Relaxed surfaces of AuPd2Li2In2AlTi3 (I-4m2)

Miller indices refer to the conventional cell with roughly a = 4.4 Å, c = 18.6 Å. A slab's termination, or an adsorbate's site, needn't be the most stable one. Unless it was free, the lattice is the bulk crystal's, which may come from another functional.

A (001) slab (4 Al, 4 Au, 8 In, 8 Li, 8 Pd and 12 Ti atoms), relaxed in r2SCAN with the first 22 atoms held:
44
Lattice="6.2319 0 0 0 6.2319 0 0 0 31.9399" pbc="T T F"
In 1.558 1.558 11.954
Ti 4.674 1.558 11.989
Ti 1.558 4.674 11.989
In 4.674 4.674 11.954
Au 3.116 0 13.557
Au 0 3.116 13.557
Ti 1.558 1.558 15.124
Ti 4.674 4.674 15.124
In 4.674 1.558 15.159
In 1.558 4.674 15.159
Pd 0 0 16.814
Li 3.116 0 16.781
Li 0 3.116 16.781
Pd 3.116 3.116 16.814
Al 1.558 1.558 18.272
Ti 4.674 1.558 18.272
Ti 1.558 4.674 18.272
Al 4.674 4.674 18.272
Pd 3.116 0 19.73
Pd 0 3.116 19.73
Li 0 0 19.763
Li 3.116 3.116 19.763
Li 0 0 6.729
Li 3.116 3.116 6.729
Pd 3.116 0 7.546
Pd 0 3.116 7.545
Al 4.674 1.558 8.809
Al 1.558 4.674 8.809
Ti 1.558 1.558 8.855
Ti 4.674 4.674 8.855
Pd 0 0 10.307
Pd 3.116 3.116 10.307
Li 3.116 0 10.354
Li 0 3.116 10.354
In 4.708 1.592 21.369
In 1.524 4.64 21.369
Ti 1.638 1.478 21.485
Ti 4.594 4.754 21.485
Au 0 0 23.02
Au 3.116 3.116 23.02
Ti 4.091 0.975 24.272
Ti 2.141 5.257 24.272
In 1.16 1.956 24.722
In 5.072 4.276 24.722

A (001) slab (4 Al, 4 Au, 8 In, 8 Li, 8 Pd and 12 Ti atoms), relaxed in r2SCAN:
44
Lattice="6.2319 0 0 0 6.2319 0 0 0 33.5618" pbc="T T F"
Au 0 0 7.611
In 1.705 1.705 8.821
In 4.527 4.527 8.821
Ti 4.625 1.607 8.992
Ti 1.607 4.625 8.992
Li 0 0 10.507
Pd 3.116 0 10.627
Pd 0 3.116 10.627
Li 3.116 3.116 10.653
Ti 1.547 1.547 12.063
Al 4.681 1.551 12.068
Al 1.551 4.681 12.068
Ti 4.685 4.685 12.063
Pd 0 0 13.524
Pd 3.116 3.116 13.515
Li 3.116 0 13.557
Li 0 3.116 13.557
In 1.561 1.561 15.179
Ti 4.674 1.558 15.212
Ti 1.558 4.674 15.212
In 4.671 4.671 15.179
Au 3.116 0 16.781
Au 0 3.116 16.781
Ti 1.558 1.558 18.349
Ti 4.674 4.674 18.349
In 4.677 1.555 18.383
In 1.555 4.677 18.383
Pd 0 0 20.047
Li 3.116 0 20.004
Li 0 3.116 20.004
Pd 3.116 3.116 20.038
Al 1.565 1.565 21.494
Ti 4.663 1.569 21.499
Ti 1.569 4.663 21.499
Al 4.667 4.667 21.494
Li 0 0 22.908
Pd 3.116 0 22.935
Pd 0 3.116 22.935
Li 3.116 3.116 23.055
Ti 1.509 1.509 24.57
Ti 4.723 4.723 24.57
In 4.821 1.411 24.741
In 1.411 4.821 24.741
Au 3.116 3.116 25.951

A (103) slab (3 Al, 3 Au, 6 In, 6 Li, 6 Pd and 9 Ti atoms), relaxed in r2SCAN with the first 11 atoms held:
33
Lattice="4.4066 0 0 -2.2033 11.5166 0 0 0 24.6723" pbc="T T F"
Ti 0 0.019 10.959
Ti 2.203 3.861 10.961
Ti 0 7.704 10.964
Pd 0 5.055 11.798
Pd 2.203 1.403 11.928
Au 2.203 8.987 11.863
In 2.203 6.411 12.748
Al 0 2.597 12.765
In 0 10.3 12.783
Li 2.203 3.818 13.621
Li 0 0.111 13.714
Ti 0 2.688 7.514
Ti 2.203 6.344 7.491
Ti 0 10.175 7.636
Au 0 0.037 8.108
Pd 2.203 3.936 8.333
Pd 0 7.543 8.305
Al 0 5.115 9.114
In 2.203 8.947 9.092
In 2.203 1.306 9.153
Li 2.203 6.344 10.078
Li 0 2.636 10.176
Ti 2.203 1.335 14.626
Ti 0 5.141 14.643
Ti 2.203 9.007 14.625
Pd 0 2.515 15.392
Au 2.203 6.411 15.478
Pd 0 10.405 15.601
Al 0 0.07 16.104
In 0 7.77 16.095
In 2.203 3.843 16.297
Li 2.203 1.204 17.388
Li 2.203 9.171 17.386

A (101) slab (3 Al, 3 Au, 6 In, 6 Li, 6 Pd and 9 Ti atoms), relaxed in r2SCAN with the first 11 atoms held:
33
Lattice="4.4066 0 0 -2.2033 9.6848 0 0 0 26.8521" pbc="T T F"
Ti 0 1.025 11.641
Pd 2.203 2.671 12.026
Al 0 4.091 12.357
Li 2.203 5.543 12.696
Ti 0 7.156 13.073
Au 2.203 8.682 13.43
In 2.203 0.558 13.795
Li 0 2.137 14.164
Ti 2.203 3.589 14.503
Pd 0 5.009 14.834
In 2.203 6.621 15.211
Li 2.203 6.598 7.342
Ti 0 2.235 7.501
Pd 2.203 3.644 7.926
Al 0 5.084 8.172
Au 2.203 9.583 8.88
Ti 0 8.075 8.962
In 2.203 1.457 9.525
Li 0 3.162 9.986
Ti 2.203 4.687 10.192
Pd 0 6.043 10.643
In 2.203 7.667 10.89
Ti 0 0.047 16.027
Pd 2.203 1.675 16.252
Al 0 3.018 16.592
Li 2.203 4.549 16.931
Ti 0 6.195 17.512
Au 2.203 7.663 17.795
In 0 9.34 18.173
Ti 2.203 2.49 18.62
Pd 0 3.987 18.848
In 2.203 5.433 19.525
Li 2.203 9.513 19.83

A (101) slab (3 Al, 3 Au, 6 In, 6 Li, 6 Pd and 9 Ti atoms), relaxed in r2SCAN with the first 11 atoms held:
33
Lattice="4.4066 0 0 -2.2033 9.6848 0 0 0 26.8521" pbc="T T F"
Ti 0 1.025 11.641
Pd 2.203 2.671 12.026
Al 0 4.091 12.357
Li 2.203 5.543 12.696
Ti 0 7.156 13.073
Au 2.203 8.682 13.43
In 2.203 0.558 13.795
Li 0 2.137 14.164
Ti 2.203 3.589 14.503
Pd 0 5.009 14.834
In 2.203 6.621 15.211
Li 2.203 6.598 7.321
Ti 0 2.233 7.502
Pd 2.203 3.649 7.928
Al 0 5.092 8.168
Ti 0 8.069 8.95
Au 2.203 9.578 8.877
In 2.203 1.455 9.524
Li 0 3.162 9.982
Ti 2.203 4.69 10.189
Pd 0 6.042 10.649
In 2.203 7.666 10.889
Ti 0 0.049 16.032
Pd 2.203 1.676 16.253
Al 0 3.019 16.594
Li 2.203 4.547 16.931
Ti 0 6.191 17.508
Au 2.203 7.658 17.798
In 0 9.318 18.151
Ti 2.203 2.487 18.625
Pd 0 3.972 18.856
In 2.203 5.423 19.521
Li 2.203 9.646 19.781

A (112) slab (8 Al, 8 Au, 16 In, 16 Li, 16 Pd and 24 Ti atoms), relaxed in r2SCAN:
88
Lattice="9.9323 0 0 0 12.4638 0 0 0 26.5346" pbc="T T F"
Li 1.105 2.078 6.69
Au 9.413 6.488 7.447
Li 4.052 5.252 7.614
Li 5.375 10.222 7.597
Li 7.909 4.264 7.917
In 8.127 1.332 8.106
In 7.302 8.134 8.169
Al 3.447 0.103 8.274
Pd 3.033 2.604 8.586
Pd 3.081 9.11 8.637
Ti 8.145 11.008 8.684
In 1.16 4.482 8.944
Ti 5.753 2.576 9.087
In 1.082 10.84 9.128
Ti 0.922 1.174 9.342
Ti 1.15 7.434 9.283
Pd 5.889 12.305 9.358
Pd 5.929 6.011 9.483
Ti 8.92 6.117 9.995
Au 9.064 2.975 10.226
Au 9.073 9.089 10.244
Ti 3.955 4.458 10.315
Al 4.055 7.506 10.262
Ti 4.053 10.683 10.299
Al 3.938 1.3 10.587
Ti 7.05 1.352 11.17
Li 2.075 9.172 11.242
Li 1.985 2.939 11.251
In 6.94 4.319 11.268
Pd 2.033 5.965 11.318
Ti 6.937 7.653 11.253
In 6.958 10.621 11.289
Pd 2.13 12.186 11.418
Ti 0.045 10.726 12.227
In 0.056 1.352 12.282
Pd 4.869 2.934 12.279
Ti 0.012 4.45 12.277
Li 4.955 5.982 12.257
In 0.039 7.605 12.342
Pd 4.873 9.134 12.269
Li 4.976 12.199 12.32
Al 2.981 4.427 13.244
Au 7.938 5.991 13.225
Ti 3.016 7.578 13.197
Ti 3.007 1.346 13.337
Al 3.041 10.659 13.29
Au 8.016 12.223 13.309
In 5.983 1.374 14.192
Li 1.046 5.967 14.214
Pd 1.149 2.902 14.265
Ti 5.977 4.494 14.308
In 5.966 7.584 14.252
Pd 1.153 9.166 14.256
Ti 6.01 10.682 14.257
Li 1.067 12.214 14.277
Pd 3.892 5.954 15.117
In 8.997 4.389 15.246
Pd 3.989 12.197 15.216
Ti 9.017 1.421 15.282
Li 3.947 2.94 15.292
Li 4.037 9.171 15.284
In 9.015 10.551 15.267
Ti 8.905 7.584 15.364
Al 2.084 7.531 15.947
Ti 1.969 4.451 16.235
Ti 2.067 10.69 16.22
Al 1.967 1.274 16.273
Au 6.882 2.857 16.291
Au 6.89 9.207 16.309
Ti 7.034 12.349 16.539
Pd 0.093 12.243 17.052
Pd 0.133 6.073 17.177
Ti 5.1 7.406 17.193
Ti 4.872 1.203 17.251
In 4.94 4.608 17.407
Ti 0.269 8.808 17.447
In 4.862 10.713 17.591
Pd 2.941 2.878 17.897
Ti 7.81 4.776 17.851
Pd 2.989 8.836 17.949
Al 2.575 6.335 18.261
In 8.653 1.902 18.366
In 7.828 7.564 18.428
Li 8.046 10.496 18.618
Li 0.647 3.99 18.938
Li 1.97 11.484 18.921
Au 6.541 0.257 19.088
Li 4.917 8.31 19.844

A (110) slab (4 Al, 4 Au, 8 In, 8 Li, 8 Pd and 12 Ti atoms), relaxed in r2SCAN with the first 22 atoms held:
44
Lattice="6.2319 0 0 -3.1159 9.4309 0 0 0 25.6058" pbc="T T F"
In 1.558 1.602 10.466
Ti 4.674 1.567 10.466
Al -1.558 4.715 10.466
Ti 1.558 4.715 10.466
In 1.558 7.829 10.466
Ti -1.558 7.863 10.466
Au 3.116 0 12.024
Li 3.116 3.224 12.024
Pd 0 3.257 12.024
Li 0 6.207 12.024
Pd 3.116 6.174 12.024
Ti 1.558 1.567 13.582
In 4.674 1.602 13.582
Ti -1.558 4.715 13.582
Al 1.558 4.715 13.582
In -1.558 7.829 13.582
Ti 1.558 7.863 13.582
Au 0 0 15.14
Li 0 3.224 15.14
Pd 3.116 3.257 15.14
Pd 0 6.174 15.14
Li 3.116 6.207 15.14
In 4.836 1.751 7.075
In -1.72 7.68 7.075
Ti -1.558 4.715 7.428
Al 1.558 4.715 7.471
Ti 2.165 0.996 7.655
Ti 0.951 8.435 7.655
Li 0.092 3.065 8.828
Li 3.024 6.366 8.828
Au 0 0 8.862
Pd 3.166 3.296 8.903
Pd -0.051 6.134 8.903
Al -1.558 4.715 16.64
Ti 4.568 1.61 16.66
Ti 1.558 4.715 16.685
Ti -1.452 7.821 16.66
In 1.526 1.648 16.803
In 1.59 7.783 16.803
Pd -0.157 3.329 18.032
Pd 3.273 6.102 18.032
Au 3.116 0 18.209
Li 3.093 3.226 18.905
Li 0.023 6.205 18.905

A (316) slab (9 Al, 9 Au, 18 In, 18 Li, 18 Pd and 27 Ti atoms), relaxed in r2SCAN with the first 44 atoms held:
99
Lattice="11.7255 0 0 -5.1012 12.2597 0 0 0 26.1858" pbc="T T F"
Ti 0.895 0.309 11.204
Pd 3.309 1.38 11.158
In 5.883 2.365 11.192
Ti -0.809 4.397 11.203
Al 4.207 6.438 11.204
Li 6.648 7.495 11.172
Ti -2.503 8.48 11.206
Au 0 9.503 11.204
In 2.531 10.512 11.217
Li 5.077 11.512 11.237
Pd 1.792 5.367 11.251
Li 4.164 4.086 12.446
Pd 7.45 10.23 12.432
Ti 8.432 0.988 12.477
Pd -0.692 1.958 12.524
Al 1.723 3.029 12.478
Ti 6.739 5.07 12.48
Au -2.484 6.094 12.478
In 0.047 7.102 12.491
Li 2.593 8.102 12.511
Ti 5.035 9.159 12.478
In -1.703 11.215 12.466
Li 1.68 0.676 13.72
Pd 4.965 6.82 13.706
In 7.539 7.806 13.74
Ti 4.255 1.661 13.754
Au 6.757 2.684 13.752
In 9.288 3.693 13.765
Li 0.109 4.693 13.785
Ti 2.551 5.749 13.752
Ti 0.847 9.838 13.751
Pd 3.448 10.808 13.798
Al 5.863 11.879 13.752
In 6.804 0.283 15.039
Ti 0.067 2.34 15.026
Pd 2.481 3.411 14.98
In 5.055 4.396 15.014
Ti -1.637 6.428 15.025
Al 3.379 8.47 15.026
Li 5.82 9.526 14.994
Ti -3.331 10.511 15.028
Au -0.828 11.535 15.026
Li 9.351 1.283 15.059
Pd 0.964 7.399 15.072
Li 6.125 9.642 6.985
Li -2.401 6.251 7.116
Li 6.269 0.698 7.34
Li 3.463 5.764 7.271
In 3.655 8.64 7.322
Ti 0.086 2.168 7.543
Au 1.133 7.582 7.475
Pd 2.691 3.099 7.647
Ti -3.144 10.76 7.623
Al 5.221 3.393 7.774
In -0.698 9.472 8.377
In 0.996 5.002 8.493
Au -1.573 4.018 8.568
Ti 5.871 7.227 8.743
Ti 4.245 11.12 8.707
Pd -5.014 12.127 8.654
Al 2.596 0.911 8.755
Pd -3.343 8.39 8.75
Ti 7.665 3.077 8.865
Ti -0.824 6.832 9.642
Au 7.541 0.604 9.754
In 8.321 5.777 9.806
In 10.106 1.632 9.937
Ti 3.429 3.787 9.887
Pd 5.808 4.827 9.912
Ti 1.865 7.772 9.879
Al 6.708 9.877 9.904
Li 0.973 2.704 10.024
Ti -0.002 11.927 10.028
Pd 4.355 8.805 10.051
Li -2.533 10.856 10.065
Pd 6.555 12.192 16.101
Al 0.8 5.053 16.25
Li 3.303 6.103 16.249
Pd -1.558 3.99 16.297
Au -3.341 8.122 16.324
Ti 7.646 3.009 16.392
In -0.776 9.127 16.38
Ti 4.139 11.187 16.375
In 2.405 0.934 16.502
Ti 5.007 1.918 16.536
Ti 5.876 7.096 16.472
In 8.232 5.604 17.345
Al 10.205 1.591 17.35
Ti 1.682 7.912 17.384
Pd 4.134 8.762 17.369
Li 0.859 11.054 17.395
Pd 7.84 0.818 17.515
Ti 3.181 3.607 17.475
In 6.615 9.884 17.526
Au 5.722 4.499 17.607
Li -0.977 6.825 17.928
Pd 1.625 5.625 18.487
Li -0.46 3.974 18.609
In 4.153 6.457 18.853

A (211) slab (6 Al, 6 Au, 12 In, 12 Li, 12 Pd and 18 Ti atoms), relaxed in r2SCAN with the first 24 atoms held:
66
Lattice="9.8535 0 0 2.956 9.4822 0 0 0 26.2846" pbc="T T F"
Pd 4.927 3.752 11.094
Ti 9.853 2.071 11.27
In 2.956 8.401 11.599
Pd 7.883 6.754 11.771
Ti 2.956 5.304 11.923
Li 7.883 3.821 12.078
In 2.956 2.208 12.246
Au 7.883 0.614 12.413
Ti 5.912 8.538 12.576
Li 10.839 6.89 12.748
Al 5.912 5.407 12.903
Pd 10.839 3.956 13.054
Ti 5.912 2.276 13.23
In 8.868 8.605 13.559
Pd 3.941 6.959 13.731
Ti 8.868 5.509 13.883
Li 3.941 4.026 14.038
In 8.868 2.413 14.206
Au 3.941 0.819 14.373
Ti 11.824 8.742 14.536
Li 6.897 7.095 14.708
Al 1.971 5.611 14.863
Pd 6.897 4.161 15.014
Ti 1.971 2.48 15.19
Li 6.819 3.356 7.514
In 10.988 7.727 7.458
Li 8.419 6.61 7.573
In 1.203 1.883 8.065
Ti 10.952 4.908 8.15
Pd 5.749 6.195 8.077
Au 6.083 0.125 8.494
Ti 3.863 8.065 8.571
Al 3.914 4.841 8.975
Ti 8.888 0.348 9.111
Ti 4.013 1.843 9.324
Pd 9.048 3.55 9.272
In 6.92 8.2 9.52
Ti 6.972 5.111 9.929
Pd 11.848 6.555 9.862
In 6.869 2.097 10.211
Li 1.966 3.541 10.19
Au 1.956 0.411 10.385
Ti 9.8 8.223 10.557
Li 4.949 6.678 10.75
Al 9.849 5.252 10.933
In 4.923 8.837 15.46
Pd 9.902 7.156 15.698
Ti 4.976 5.697 15.884
Li 9.858 4.157 16.053
In 4.837 2.685 16.286
Au 9.812 0.989 16.373
Li 2.872 7.392 16.447
Ti 7.968 8.86 16.508
Al 7.858 5.846 16.847
Pd 2.874 4.503 16.912
Ti 7.788 2.627 17.027
Pd 5.926 7.467 17.558
Ti 10.778 5.877 17.798
In 10.922 8.816 17.847
Au 5.952 1.134 18.226
In 1.224 2.726 18.321
Ti 4.103 9.243 18.32
Al 3.77 6.392 18.457
Pd 8.802 4.297 18.582
Li 5.921 4.423 18.575
Li 7.989 7.836 19.218

A (100) slab (5 Al, 5 Au, 10 In, 10 Li, 10 Pd and 15 Ti atoms), relaxed in r2SCAN:
55
Lattice="4.4066 0 0 0 18.8618 0 0 0 23.5132" pbc="T T F"
Li 0 2.44 5.84
Li 0 15.571 6.346
In 2.203 7.675 7.227
In 2.203 1.672 7.28
Au 0 18.755 7.263
Ti 2.203 11.294 7.39
Ti 2.203 4.595 7.487
Pd 0 12.763 7.511
Al 2.203 14.19 7.47
Pd 0 6.099 7.62
Ti 2.203 17.376 7.613
Ti 0 1.629 9.414
Au 2.203 9.468 9.416
Ti 0 7.909 9.486
Ti 0 14.282 9.491
Pd 2.203 3.275 9.606
Al 0 4.66 9.611
Li 2.203 6.224 9.596
In 0 11.067 9.605
Pd 2.203 15.693 9.65
In 0 17.314 9.579
Li 2.203 12.74 9.656
Au 0 0.082 11.757
In 2.203 1.608 11.757
Li 0 3.151 11.757
Ti 2.203 4.737 11.757
Pd 0 6.219 11.757
In 2.203 7.915 11.757
Ti 2.203 11.012 11.757
Pd 0 12.751 11.757
Al 2.203 14.184 11.757
Li 0 15.673 11.757
Ti 2.203 17.388 11.757
Pd 2.203 3.275 13.907
Al 0 4.66 13.902
Li 2.203 6.224 13.917
In 0 11.067 13.909
Li 2.203 12.74 13.857
Pd 2.203 15.693 13.863
In 0 17.314 13.934
Ti 0 7.909 14.027
Ti 0 14.282 14.023
Ti 0 1.629 14.1
Au 2.203 9.468 14.097
Pd 0 6.099 15.894
Ti 2.203 17.376 15.9
Ti 2.203 4.595 16.027
Pd 0 12.763 16.002
Al 2.203 14.19 16.043
Ti 2.203 11.294 16.123
In 2.203 1.672 16.233
In 2.203 7.675 16.286
Au 0 18.755 16.251
Li 0 15.571 17.167
Li 0 2.44 17.673

A (100) slab (5 Al, 5 Au, 10 In, 10 Li, 10 Pd and 15 Ti atoms), relaxed in r2SCAN:
55
Lattice="4.4066 0 0 0 18.8618 0 0 0 23.5132" pbc="T T F"
Li 0 2.506 5.891
Li 0 15.535 6.312
In 2.203 7.693 7.221
In 2.203 1.65 7.294
Au 0 18.753 7.275
Ti 2.203 11.281 7.397
Ti 2.203 4.601 7.493
Pd 0 12.765 7.509
Al 2.203 14.199 7.458
Pd 0 6.105 7.614
Ti 2.203 17.339 7.592
Ti 0 1.632 9.412
Au 2.203 9.469 9.423
Ti 0 7.908 9.482
Ti 0 14.281 9.486
Pd 2.203 3.275 9.606
Al 0 4.663 9.61
Li 2.203 6.233 9.595
In 0 11.068 9.604
Li 2.203 12.741 9.647
In 0 17.309 9.578
Pd 2.203 15.694 9.655
Au 0 0.079 11.757
In 2.203 1.607 11.757
Li 0 3.148 11.757
Ti 2.203 4.735 11.757
Pd 0 6.215 11.757
In 2.203 7.914 11.757
Ti 2.203 11.016 11.757
Pd 0 12.752 11.757
Al 2.203 14.181 11.757
Li 0 15.67 11.757
Ti 2.203 17.388 11.757
Pd 2.203 3.275 13.907
Al 0 4.663 13.903
Li 2.203 6.233 13.918
In 0 11.068 13.909
Li 2.203 12.741 13.866
Pd 2.203 15.694 13.858
In 0 17.309 13.935
Ti 0 7.908 14.032
Ti 0 14.281 14.027
Ti 0 1.632 14.102
Au 2.203 9.469 14.09
Pd 0 6.105 15.899
Ti 2.203 17.339 15.921
Ti 2.203 4.601 16.02
Pd 0 12.765 16.005
Ti 2.203 11.281 16.117
Al 2.203 14.199 16.056
In 2.203 1.65 16.22
Au 0 18.753 16.239
In 2.203 7.693 16.292
Li 0 15.535 17.201
Li 0 2.506 17.622

A (102) slab (6 Al, 6 Au, 12 In, 12 Li, 12 Pd and 18 Ti atoms), relaxed in r2SCAN with the first 30 atoms held:
66
Lattice="4.4066 0 0 0 20.8192 0 0 0 27.3635" pbc="T T F"
Pd 0 1.862 11.328
Li 0 12.302 11.342
In 0 7.198 11.389
Ti 0 17.576 11.375
In 2.203 3.362 12.029
Ti 2.203 13.803 12.044
Li 2.203 8.667 12.076
Pd 2.203 19.107 12.09
Ti 0 10.018 12.707
Au 0 15.223 12.707
Al 0 20.428 12.707
Li 2.203 0.96 13.338
Pd 2.203 11.339 13.324
Ti 2.203 6.233 13.371
In 2.203 16.675 13.385
Ti 0 2.461 14.04
In 0 12.839 14.025
Pd 0 7.764 14.086
Li 0 18.144 14.072
Au 2.203 3.881 14.703
Al 2.203 9.085 14.703
Ti 2.203 19.495 14.703
Li 0 10.436 15.335
Pd 0 20.816 15.321
In 0 5.332 15.382
Ti 0 15.71 15.367
In 2.203 1.496 16.021
Ti 2.203 11.938 16.036
Li 2.203 6.802 16.068
Pd 2.203 17.241 16.082
Li 0 14.399 7.211
Ti 0 19.725 7.531
Li 2.203 10.487 7.844
Pd 2.203 0.186 8.209
Li 2.203 3.199 8.317
Au 0 17.19 8.495
Ti 2.203 15.832 8.686
Al 0 1.506 8.757
Ti 0 11.903 8.865
Pd 2.203 13.188 9.245
In 2.203 18.612 9.405
Ti 2.203 8.121 9.501
Pd 0 9.615 9.974
In 0 14.702 10.052
Li 0 20.076 10.187
Ti 0 4.238 10.251
Au 2.203 5.684 10.503
Ti 2.203 0.663 10.674
Al 2.203 10.93 10.661
Al 0 18.483 16.643
Au 0 13.335 16.701
Ti 0 8.176 16.874
Pd 2.203 9.486 17.189
Li 2.203 19.906 17.283
Ti 2.203 4.389 17.525
In 2.203 14.85 17.452
Pd 0 5.875 18.001
In 0 10.903 17.999
Ti 0 0.511 18.201
Al 2.203 7.135 18.493
Ti 2.203 17.52 18.532
Au 2.203 1.892 18.726
Li 0 14.657 19.103
Pd 0 18.923 19.079
In 0 3.435 19.178
In 2.203 20.214 20.028

A (102) slab (6 Al, 6 Au, 12 In, 12 Li, 12 Pd and 18 Ti atoms), relaxed in r2SCAN with the first 30 atoms held:
66
Lattice="4.4066 0 0 0 20.8192 0 0 0 27.3635" pbc="T T F"
Pd 0 1.862 11.328
Li 0 12.302 11.342
In 0 7.198 11.389
Ti 0 17.576 11.375
In 2.203 3.362 12.029
Ti 2.203 13.803 12.044
Li 2.203 8.667 12.076
Pd 2.203 19.107 12.09
Ti 0 10.018 12.707
Au 0 15.223 12.707
Al 0 20.428 12.707
Li 2.203 0.96 13.338
Pd 2.203 11.339 13.324
Ti 2.203 6.233 13.371
In 2.203 16.675 13.385
Ti 0 2.461 14.04
In 0 12.839 14.025
Pd 0 7.764 14.086
Li 0 18.144 14.072
Au 2.203 3.881 14.703
Al 2.203 9.085 14.703
Ti 2.203 19.495 14.703
Li 0 10.436 15.335
Pd 0 20.816 15.321
In 0 5.332 15.382
Ti 0 15.71 15.367
In 2.203 1.496 16.021
Ti 2.203 11.938 16.036
Li 2.203 6.802 16.068
Pd 2.203 17.241 16.082
Li 0 14.405 7.206
Ti 0 19.725 7.53
Li 2.203 10.488 7.842
Pd 2.203 0.19 8.211
Li 2.203 3.195 8.293
Au 0 17.187 8.49
Ti 2.203 15.834 8.68
Al 0 1.514 8.755
Ti 0 11.907 8.867
Pd 2.203 13.188 9.246
In 2.203 18.612 9.403
Ti 2.203 8.122 9.505
Pd 0 9.616 9.975
In 0 14.702 10.05
Ti 0 4.233 10.234
Li 0 20.077 10.184
Au 2.203 5.682 10.504
Ti 2.203 0.665 10.671
Al 2.203 10.929 10.66
Al 0 18.485 16.645
Au 0 13.335 16.705
Ti 0 8.175 16.867
Pd 2.203 9.484 17.194
Li 2.203 19.905 17.282
In 2.203 14.846 17.436
Ti 2.203 4.387 17.53
Pd 0 5.878 18.004
In 0 10.904 17.999
Ti 0 0.514 18.189
Al 2.203 7.141 18.495
Ti 2.203 17.521 18.538
Au 2.203 1.889 18.728
Li 0 14.757 19.097
Pd 0 18.915 19.079
In 0 3.432 19.176
In 2.203 20.211 20.024

A (116) slab (5 Al, 5 Au, 10 In, 10 Li, 10 Pd and 15 Ti atoms), relaxed in r2SCAN:
55
Lattice="6.2319 0 0 0 13.2787 0 0 0 23.7122" pbc="T T F"
Li 3.485 0.184 6.223
Li 3.497 4.358 6.239
In 4.6 6.708 7.225
In 4.602 11.159 7.298
Pd 6.155 4.365 7.546
Au 0.041 8.953 7.462
Ti 1.605 2.229 7.598
Al 4.656 2.248 7.561
Ti 1.407 6.642 7.576
Ti 1.635 11.2 7.591
Pd 0.088 0.121 7.65
Ti 4.562 0.062 9.528
In 1.589 4.46 9.641
Ti 4.614 4.495 9.575
Au 3.09 6.73 9.592
Ti 4.637 8.906 9.551
Al 1.558 0.042 9.675
Pd 3.037 2.169 9.67
Li 6.195 2.208 9.69
In 1.518 8.946 9.724
Pd 3.089 11.179 9.745
Li 6.128 11.194 9.676
Pd 6.186 13.272 11.744
Li 3.151 0.017 11.803
Ti 1.527 6.716 11.813
In 4.656 6.741 11.824
Ti 1.527 2.293 11.9
In 4.656 2.268 11.888
Au 6.203 4.505 11.856
Li 3.151 8.992 11.909
Ti 1.508 11.144 11.856
Al 4.672 11.144 11.856
Pd 6.186 9.016 11.968
In 1.518 0.063 13.988
Pd 3.037 6.84 14.042
Li 6.195 6.801 14.022
Al 1.558 8.968 14.037
Pd 3.089 11.109 13.967
Li 6.128 11.094 14.036
Au 3.09 2.28 14.12
In 1.589 4.549 14.071
Ti 4.614 4.514 14.137
Ti 4.637 0.103 14.162
Ti 4.562 8.947 14.184
Ti 1.407 2.367 16.136
Ti 1.605 6.78 16.114
Pd 0.088 8.888 16.062
Ti 1.635 11.088 16.122
Pd 6.155 4.644 16.166
Al 4.656 6.761 16.151
Au 0.041 0.056 16.25
In 4.602 11.129 16.414
In 4.6 2.301 16.487
Li 3.497 4.651 17.473
Li 3.485 8.825 17.489

A (110) slab (8 Al, 8 Au, 16 In, 16 Li, 16 Pd and 24 Ti atoms), relaxed in r2SCAN:
88
Lattice="6.2319 0 0 0 18.8618 0 0 0 27.1638" pbc="T T F"
Li 3.22 12.835 6.71
Li 6.224 15.467 6.757
Au 0.186 0.047 7.501
Pd 0.039 12.64 7.643
Pd 2.986 15.468 7.624
In 1.76 1.936 8.629
In 4.505 10.847 8.715
In 4.701 17.208 8.739
In 1.576 7.828 8.756
Ti 4.866 1.789 8.923
Ti 1.59 4.864 8.948
Ti 1.494 17.189 8.931
Al 4.706 4.823 8.999
Ti 4.455 7.785 9.009
Ti 1.669 10.917 8.985
Al 1.54 14.041 8.986
Ti 4.657 14.05 8.979
Au 3.143 0.078 10.287
Au 6.19 9.386 10.426
Pd 0.075 3.328 10.513
Li 3.111 3.295 10.516
Li 0.034 6.314 10.544
Li 6.175 12.476 10.459
Pd 3.122 12.595 10.533
Li 3.15 15.615 10.477
Pd 6.209 15.578 10.483
Pd 3.075 6.207 10.615
Ti 1.57 1.582 11.942
In 1.607 17.304 11.931
Ti 4.69 17.334 11.908
In 4.676 1.621 11.965
Ti 4.643 10.942 12.042
Ti 1.54 14.104 11.998
Al 4.673 14.099 12.024
Al 1.56 4.748 12.107
Ti 4.694 4.747 12.105
In 4.684 7.849 12.115
Ti 1.557 7.881 12.098
In 1.509 10.966 12.06
Au 0.016 0.008 13.496
Pd 3.11 15.623 13.504
Li 0.001 15.677 13.49
Li 0.026 3.175 13.586
Pd 3.131 3.229 13.574
Li 3.09 12.606 13.578
Pd 6.217 12.66 13.59
Pd 0.006 6.192 13.66
Li 3.115 6.247 13.674
Au 3.1 9.438 13.668
In 4.664 17.28 15.049
In 1.607 1.536 15.103
Ti 4.705 1.511 15.121
Al 4.675 4.668 15.139
Al 1.556 14.178 15.057
Ti 4.654 14.178 15.058
Ti 1.559 17.312 15.066
Ti 1.576 4.673 15.166
In 1.509 7.873 15.233
Ti 1.546 11.013 15.222
In 4.672 11.052 15.199
Ti 4.657 7.903 15.256
Pd 0.041 15.638 16.549
Pd 6.226 3.164 16.631
Li 0.005 12.726 16.648
Li 3.082 15.745 16.62
Li 3.173 3.046 16.705
Pd 3.139 6.147 16.681
Li 6.198 6.184 16.687
Pd 3.041 12.759 16.651
Au 3.158 18.817 16.738
Au 6.204 9.509 16.877
Ti 1.447 1.486 18.179
Al 1.576 4.61 18.177
Ti 4.69 4.619 18.185
Ti 1.622 7.758 18.233
Ti 4.482 11.22 18.241
Ti 1.526 14.295 18.215
Al 4.642 14.254 18.164
Ti 4.893 17.216 18.154
In 4.843 1.416 18.449
In 4.646 7.777 18.425
In 1.54 17.259 18.408
In 1.356 11.366 18.535
Pd 3.077 3.209 19.521
Pd 0.13 6.037 19.54
Au 2.93 9.478 19.663
Li 3.124 6.036 20.406
Li 6.127 3.405 20.453
